Relaxed structures from a DFT study of an O vacancy near the interface of HfO2/SiO2 on Si(110)

They can include metastable forms and reference structures, such as a clean host or a free molecule. Learned potentials proposed many of the starting structures, and made any amorphous part.

A periodic cell (H4Hf34O129Si122), relaxed in HSE06:
289
Lattice="10.8885 0 0 0 11.549 0 -0.6497 0.8591 35.8661" pbc="T T T"
Si 2.392 5.855 0.185
Si 8.014 6.009 0.284
Si 1.174 7.912 0.33
Si 6.704 7.982 0.274
Si 2.538 9.869 0.252
Si 7.897 10.045 0.348
Si 6.76 3.969 0.362
Si 6.495 0.388 0.534
Si 2.581 2.139 0.482
Si 8.101 2.055 0.532
Si 1.225 0.229 0.568
Si 1.103 3.944 0.555
Si 3.921 5.965 2.09
Si 5.298 7.91 2.192
Si 3.883 9.803 2.225
Si 5.349 4.072 2.282
Si 9.334 5.985 2.276
Si 10.718 7.921 2.291
Si 9.323 9.857 2.275
Si 5.175 0.209 2.408
Si 9.432 2.103 2.432
Si 3.928 2.183 2.387
Si 10.759 0.174 2.458
Si 10.688 4.06 2.457
Si 2.587 5.989 4.117
Si 6.636 0.186 4.246
Si 6.656 4.074 4.231
Si 8.003 5.998 4.21
Si 1.185 7.894 4.212
Si 6.612 7.894 4.166
Si 2.564 9.796 4.199
Si 7.988 9.809 4.214
Si 1.244 0.187 4.308
Si 7.978 2.121 4.266
Si 2.536 2.16 4.273
Si 1.203 4.092 4.313
Si 5.274 0.199 6.148
Si 5.281 4.064 6.135
Si 3.91 5.979 6.095
Si 9.355 5.989 6.138
Si 5.276 7.891 6.099
Si 3.932 9.813 6.126
Si 9.355 9.81 6.144
Si 10.717 0.193 6.161
Si 3.931 2.137 6.157
Si 9.363 2.13 6.181
Si 10.717 4.069 6.223
Si 10.736 7.894 6.15
Si 1.224 0.193 8.027
Si 7.984 5.983 8.04
Si 6.606 7.889 8.03
Si 6.629 0.203 8.063
Si 2.57 2.13 8.073
Si 7.996 2.13 8.106
Si 1.207 4.049 8.139
Si 6.634 4.051 8.059
Si 2.575 5.963 8.065
Si 1.226 7.901 8.059
Si 2.58 9.821 8.062
Si 7.971 9.808 8.061
Si 9.413 5.994 9.9
Si 10.695 11.727 9.864
Si 3.89 2.135 10.02
Si 9.402 2.12 10.012
Si 5.304 4.025 10
Si 3.913 5.929 10.028
Si -0.141 7.916 9.963
Si 5.243 7.883 9.95
Si 3.906 9.824 10.026
Si 9.35 9.814 9.969
Si 5.263 11.751 9.973
Si -0.165 4.069 10.067
Si 1.119 11.731 11.749
Si 2.366 2.167 11.847
Si 6.854 4.017 11.794
Si 8.086 5.992 11.789
Si 6.702 7.873 11.773
Si 6.666 11.764 11.844
Si 1.241 7.864 11.869
Si 8.03 9.818 11.927
Si 8.104 2.05 11.975
Si 2.542 5.936 11.982
Si 2.514 9.841 11.96
Si 1.026 4.067 12.121
Si 5.372 4.097 13.518
Si 5.151 0.429 13.595
Si 3.838 2.339 13.591
Si 5.382 8.001 13.67
Si 4.095 9.916 13.729
Si -0.138 11.706 13.694
Si 4.071 6 13.791
Si 9.278 5.987 13.792
Si -0.081 7.774 13.773
Si 9.486 9.68 13.827
Si 9.215 1.889 14.107
Si 10.438 3.982 14.138
O 1.223 11.854 14.665
H 5.874 0.671 14.845
H 8.289 6.201 14.884
O 6.347 8.332 14.955
O 3.297 2.78 15.117
O 5.636 3.955 15.184
O 0.828 7.786 15.175
O 3.513 5.471 15.282
O 8.745 9.326 15.263
O 8.246 1.469 15.4
O 3.85 9.699 15.354
O 0.243 4.215 15.644
Si 4.114 4.029 15.834
Si 7.272 9.223 15.926
O 6.852 10.784 16.109
Si 1.25 11.519 16.232
O 0.43 10.133 16.365
Si 7.624 0.575 16.628
Si 0.922 8.606 16.553
Si 3.441 9.894 16.881
O 2.693 11.332 16.917
O 0.508 1.125 17.017
Si -0.129 4.483 17.182
O 2.417 8.661 17.169
O 9.404 5.364 17.345
O 7.193 8.484 17.343
O 4.057 3.913 17.422
O 6.544 1.403 17.531
O 8.795 11.639 17.638
O -0.045 8.014 17.674
O 10.429 3.149 18.023
O 1.059 5.24 17.981
O 4.522 9.904 18.084
Si 0.488 1.914 18.399
O 7.063 5.874 18.637
Si 8.651 5.743 18.7
O 1.945 2.299 19.005
Si 6.529 1.79 19.113
O 8.993 7.317 19.15
Hf 6.865 7.927 19.172
Si 10.492 7.987 19.227
O 7.324 3.152 19.341
Hf 3.671 3.7 19.338
Hf 9.134 11.121 19.492
O -0.097 1.004 19.64
Si 1.254 5.523 19.586
Si 4.238 9.472 19.642
O 4.787 7.898 19.653
O 5.024 2.05 19.755
O 2.836 5.549 19.823
O 7.732 9.609 19.878
O 7.279 0.601 19.972
O 0.593 6.964 19.976
O 10.389 9.422 19.966
O 9.003 4.98 20.082
O 2.751 9.797 20.125
O 0.575 4.353 20.461
O 5.032 4.775 20.485
Hf 7.004 4.544 20.712
O 5.253 10.113 20.718
O 6.707 6.709 21.009
Hf 1.63 1.459 21.066
O 3.015 2.946 21.13
Hf 4.506 6.634 21.416
O 9.047 11.264 21.528
Hf 6.923 10.75 21.598
O 3.187 12.031 21.803
Hf 10.108 4.654 21.915
Hf 4.593 2.115 22.008
O 3.096 7.951 22.011
O 0.739 11.197 21.981
O 6.404 3.051 22.055
O 9.552 7.418 22.115
Hf 2.494 9.988 22.132
Hf 9.991 9.408 22.228
O 8.083 5.004 22.516
O 7.808 9.194 22.599
O 5.659 11.994 22.614
O 9.473 2.858 22.676
O 1.039 2.153 22.822
O 3.462 5.565 22.807
Hf 7.73 7.1 22.815
O 0.957 8.769 22.926
O 0.555 5.52 22.971
O 5.612 7.419 23.091
Hf 10.179 0.856 23.23
Hf 1.79 6.969 23.437
O 3.769 2.933 23.743
Hf 7.608 2.855 23.71
O 3.777 10.01 23.757
O 8.262 0.943 23.869
O 9.83 10.474 23.889
Hf 3.99 4.885 24.586
Hf 4.882 8.488 24.62
O 6.28 10.118 24.618
Hf 4.96 11.656 24.567
Hf 1.92 2.317 24.741
O 6.069 1.826 24.755
O 8.314 6.698 24.75
O 3.329 7.119 24.82
O 0.211 1.158 25.003
O 3.126 0.786 25.25
O 2.104 4.285 25.321
O 0.687 6.792 25.339
Hf 8.285 10.529 25.387
O 7.869 3.57 25.585
Hf 7.102 5.444 26.02
O 5.832 7.088 25.984
O 9.669 9.171 25.988
Hf 9.786 7.301 26.095
O 8.927 11.998 26.448
O 4.513 9.252 26.596
O 5.234 11.839 26.634
Hf 6.336 2.395 26.688
O 3.855 5.467 26.696
Hf 1.719 5.722 26.844
O 1.587 2.053 26.888
Hf -0.09 12.074 27.044
O 7.351 9.876 27.056
O 4.345 2.608 27.194
O 8.564 6.162 27.331
Hf 3.234 0.809 27.408
O 6.2 4.32 27.424
O 1.729 10.839 27.378
Hf 4.456 7.37 27.479
O 0.116 4.668 27.569
O 2.452 7.592 27.612
O -0.079 7.375 27.944
Hf 5.72 10.232 27.917
Hf 1.103 9.049 28.274
Hf 4.362 4.223 28.444
O 6.818 1.722 28.456
O -0.433 1.754 28.483
O 2.424 4.586 28.505
O -0.511 10.447 28.481
Hf 1.013 3.058 28.696
O 5.364 8.528 28.948
Hf 9.746 5.688 28.977
O 4.272 11.453 29.006
O 4.871 6.093 29.055
O 2.617 1.848 29.263
O 8.027 11.359 29.583
O 8.223 4.673 29.751
Si 9.469 10.673 29.816
Si 7.297 1.22 29.901
O 0.158 4.35 30.133
O 1.707 8.965 30.086
O 4.648 3.321 30.332
O 9.102 9.229 30.34
Hf 4.085 1.157 30.582
O 8.319 2.233 30.608
O 9.726 6.81 30.605
Hf 5.342 7.242 30.658
O 6.018 0.949 30.843
O -0.517 11.5 30.863
Si 8.147 3.773 31.078
O 7.202 7.546 31.09
Si 8.757 7.935 31.209
O 3.965 8.415 31.378
Si 2.373 8.496 31.501
O 0.395 2.325 31.634
Si 0.026 3.908 31.703
Si 5.169 4.065 31.73
O 4.815 5.612 31.725
O 6.765 3.913 31.89
O 1.78 7.05 31.921
Si -0.251 0.907 32.119
O 9.367 4.104 32.115
O 3.284 11.785 32.12
O 1.084 4.665 32.658
O 1.978 9.523 32.668
O 4.412 3.122 32.834
O 9.015 8.354 32.75
O 9.264 1.124 32.937
Si 2.264 11.04 33.13
O 0.843 11.794 33.085
Si 1.274 6.198 33.184
O -0.192 6.622 33.681
Si 9.577 7.691 34.087
Si 8.959 1.158 34.514
Si 4.351 3.073 34.461
O 2.259 6.407 34.476
O 2.724 10.957 34.694
O 8.149 2.499 34.943
O 2.811 3.078 34.947
O 8.403 6.912 34.877
H 5.154 8.814 34.949
O 8.172 11.341 34.911
O 5.035 1.706 35.014
O 5.113 4.419 34.965
O -0.631 8.834 35.008
O -0.507 1.251 35.232
H -0.493 4.628 35.285

A periodic cell (H4Hf34O130Si122), relaxed in r2SCAN:
290
Lattice="10.8885 0 0 0 11.549 0 -0.6497 0.8591 35.8661" pbc="T T T"
Si 2.385 5.858 0.153
Si 8.003 5.999 0.249
Si 6.696 7.975 0.245
Si 6.745 3.956 0.307
Si 1.158 7.91 0.312
Si 2.516 9.865 0.255
Si 7.895 10.034 0.324
Si 2.58 2.136 0.435
Si 1.212 0.235 0.537
Si 6.486 0.374 0.497
Si 8.09 2.047 0.492
Si 1.097 3.942 0.514
Si 3.916 5.965 2.064
Si 5.346 4.07 2.244
Si 5.295 7.911 2.172
Si 3.876 9.804 2.217
Si 3.921 2.183 2.349
Si 9.321 5.976 2.252
Si 10.707 7.913 2.276
Si 9.317 9.854 2.258
Si 5.173 0.209 2.381
Si 10.749 0.177 2.431
Si 9.419 2.104 2.4
Si 10.686 4.055 2.426
Si 2.585 5.989 4.102
Si 6.63 0.189 4.229
Si 7.976 2.123 4.248
Si 2.538 2.162 4.249
Si 6.649 4.075 4.208
Si 8.001 5.996 4.197
Si 1.181 7.894 4.2
Si 6.61 7.895 4.151
Si 2.559 9.798 4.193
Si 7.986 9.812 4.203
Si 1.237 0.191 4.286
Si 1.199 4.091 4.29
Si 5.276 0.204 6.143
Si 3.928 2.141 6.145
Si 5.282 4.068 6.125
Si 3.909 5.984 6.086
Si 9.355 5.992 6.13
Si 5.277 7.896 6.092
Si 10.738 7.898 6.147
Si 3.929 9.818 6.125
Si 9.356 9.816 6.138
Si 10.72 0.199 6.151
Si 9.363 2.135 6.169
Si 10.721 4.073 6.21
Si 1.225 0.2 8.027
Si 7.99 5.992 8.042
Si 6.609 7.897 8.027
Si 6.631 0.211 8.065
Si 2.575 2.137 8.07
Si 8.002 2.137 8.103
Si 1.209 4.057 8.135
Si 6.638 4.059 8.056
Si 2.58 5.971 8.065
Si 1.227 7.91 8.063
Si 2.586 9.829 8.071
Si 7.976 9.816 8.064
Si 9.415 6.006 9.912
Si 10.702 11.736 9.874
Si 3.898 2.146 10.023
Si 9.407 2.131 10.016
Si 5.316 4.036 10.008
Si 3.922 5.94 10.031
Si -0.134 7.928 9.977
Si 5.254 7.894 9.957
Si 3.916 9.835 10.041
Si 9.352 9.825 9.982
Si 5.276 11.762 9.988
Si -0.159 4.082 10.07
Si 6.86 4.03 11.818
Si 8.097 6.006 11.813
Si 6.707 7.886 11.79
Si 1.132 11.739 11.759
Si 2.372 2.179 11.854
Si 1.254 7.881 11.887
Si 6.678 11.782 11.871
Si 8.122 2.067 11.993
Si 2.553 5.951 11.989
Si 8.041 9.832 11.955
Si 2.538 9.855 11.992
Si 1.034 4.081 12.129
Si 5.374 4.108 13.542
Si 5.164 0.458 13.628
Si 3.829 2.353 13.608
Si 5.392 8.012 13.694
Si -0.108 11.718 13.718
Si 4.071 6.017 13.808
Si 9.296 6.008 13.82
Si -0.054 7.792 13.804
Si 4.12 9.939 13.779
Si 9.508 9.694 13.857
Si 9.247 1.905 14.125
Si 10.462 4.003 14.164
O 1.262 11.861 14.688
H 5.876 0.751 14.875
H 8.301 6.224 14.909
O 6.382 8.317 14.972
O 3.28 2.792 15.14
O 5.628 3.963 15.215
O 0.863 7.816 15.207
O 3.499 5.488 15.299
O 8.78 9.33 15.303
O 8.271 1.478 15.415
O 3.903 9.736 15.414
O 0.285 4.242 15.667
Si 4.1 4.044 15.854
Si 7.293 9.227 15.942
O 6.86 10.788 16.093
Si 1.271 11.55 16.263
O 0.448 10.165 16.412
Si 7.634 0.574 16.627
Si 0.95 8.636 16.591
Si 3.471 9.933 16.938
O 0.511 1.169 17.019
O 2.711 11.369 16.968
Si -0.105 4.521 17.201
O 2.445 8.695 17.214
O 9.433 5.419 17.342
O 4.041 3.943 17.446
O 7.201 8.514 17.374
O 6.548 1.401 17.526
O -0.021 8.034 17.706
O 8.795 11.63 17.653
O 10.425 3.191 18.046
O 1.085 5.27 18.014
O 4.552 9.947 18.148
Si 0.479 1.946 18.412
O 7.073 5.898 18.642
Si 8.667 5.785 18.695
O 1.941 2.334 19.021
Si 6.54 1.804 19.102
O 8.999 7.358 19.165
Hf 6.872 7.951 19.204
O 7.335 3.17 19.318
Si 10.5 8.023 19.258
Hf 3.653 3.755 19.362
Hf 9.124 11.132 19.518
Si 1.266 5.564 19.621
O -0.103 1.024 19.651
O 5.021 2.072 19.722
O 4.812 7.925 19.713
Si 4.259 9.497 19.703
O 2.85 5.602 19.869
O 7.719 9.629 19.936
O 7.267 0.623 19.999
O 0.594 6.997 20.018
O 10.393 9.456 20.001
O 9.027 5.014 20.073
O 2.751 9.764 20.157
O 0.595 4.385 20.494
O 5.047 4.805 20.495
Hf 7.027 4.567 20.693
O 5.247 10.154 20.807
O 6.736 6.732 21.03
Hf 1.636 1.476 21.064
O 3.015 2.978 21.16
Hf 4.546 6.65 21.477
O 9.059 11.293 21.553
Hf 6.938 10.782 21.68
O 3.207 12.019 21.706
Hf 4.641 2.064 21.891
Hf 10.13 4.772 21.928
O 6.421 3.061 22.021
O 0.745 11.198 21.995
O 9.572 7.427 22.104
O 3.135 7.958 22.085
Hf 2.508 10.005 22.161
Hf 10.03 9.442 22.285
O 8.077 5.027 22.508
O 9.509 2.951 22.651
O 7.852 9.227 22.672
O 5.694 12.067 22.673
O 1.056 2.133 22.844
Hf 7.754 7.13 22.843
O 3.529 5.547 22.893
O 0.61 5.567 23.005
O 0.975 8.781 22.992
O 5.652 7.444 23.126
Hf 10.149 0.911 23.191
Hf 1.852 6.993 23.532
Hf 7.651 3.01 23.678
O 8.231 1.036 23.785
O 3.916 2.698 23.76
O 3.802 10.097 23.758
O 9.824 10.563 23.922
O 6.111 4.596 24.411
Hf 4.126 4.623 24.531
Hf 4.87 8.569 24.627
O 6.272 10.246 24.594
Hf 4.898 11.852 24.627
O 8.409 6.627 24.724
Hf 1.841 2.261 24.774
O 3.349 7.233 24.921
O 0.081 1.215 25.028
O 6.265 1.849 25.076
O 2.985 0.719 25.223
O 2.141 4.245 25.219
Hf 8.177 10.632 25.349
O 0.726 6.82 25.4
O 8.287 3.61 25.537
O 9.444 9.159 25.883
Hf 7.189 5.444 26.009
O 5.957 7.077 25.97
Hf 9.801 7.322 26.114
O 8.734 0.724 26.475
O 4.029 5.335 26.562
O 4.533 9.154 26.597
O 4.995 11.631 26.622
Hf 7.25 2.24 26.723
Hf 1.851 5.627 26.776
O 1.497 2.033 26.899
O 4.169 2.519 27.108
O 7.326 10.098 27.077
Hf -0.144 12.142 27.077
O 6.429 4.077 27.31
O 8.601 6.139 27.333
Hf 3.207 0.795 27.431
Hf 4.505 7.273 27.412
O 1.64 10.844 27.356
O 0.207 4.766 27.586
O 2.462 7.473 27.657
Hf 5.649 10.219 27.95
O -0.205 7.544 28
Hf 4.557 4.027 28.274
Hf 1.131 9.041 28.26
O 2.566 4.473 28.395
O 10.298 10.489 28.41
O 6.648 1.608 28.524
O -0.51 1.87 28.458
Hf 1.075 3.077 28.723
O 5.029 5.97 28.933
O 5.371 8.45 28.9
Hf 9.807 5.723 28.987
O 4.236 11.404 29.059
O 2.521 1.762 29.327
O 7.96 11.298 29.641
O 8.297 4.622 29.677
Si 9.427 10.635 29.782
Si 7.209 1.149 29.969
O 0.223 4.361 30.146
O 1.694 8.991 30.087
O 4.667 3.243 30.249
O 9.121 9.162 30.273
Hf 4.049 1.125 30.614
O 8.269 2.193 30.577
Hf 5.355 7.146 30.566
O 9.75 6.76 30.669
O -0.542 11.477 30.809
O 5.976 0.887 30.965
Si 8.151 3.746 31.023
O 7.206 7.474 31.052
Si 8.753 7.904 31.196
O 3.976 8.337 31.286
Si 2.392 8.449 31.467
O 0.398 2.287 31.63
Si 5.147 4.021 31.641
O 4.734 5.554 31.643
Si 0.034 3.876 31.704
O 6.754 3.942 31.803
O 1.778 7 31.862
Si -0.266 0.861 32.083
O 9.362 4.06 32.077
O 3.248 11.757 32.142
O 1.067 4.634 32.687
O 8.982 8.38 32.729
O 2.035 9.442 32.685
O 4.411 3.066 32.762
O 9.243 1.098 32.894
Si 2.238 10.98 33.132
O 0.792 11.688 33.052
Si 1.266 6.188 33.152
O -0.198 6.646 33.633
Si 9.566 7.706 34.056
Si 4.345 3.042 34.397
O 2.255 6.415 34.442
Si 8.956 1.149 34.475
O 2.701 10.943 34.696
O 8.405 6.905 34.849
O 8.136 2.49 34.897
O 2.803 3.059 34.889
O 5.108 4.395 34.899
H 5.135 8.813 34.927
O 8.186 11.327 34.894
O 5.027 1.679 34.968
O 10.242 8.849 34.985
O -0.5 1.268 35.18
H -0.508 4.633 35.248
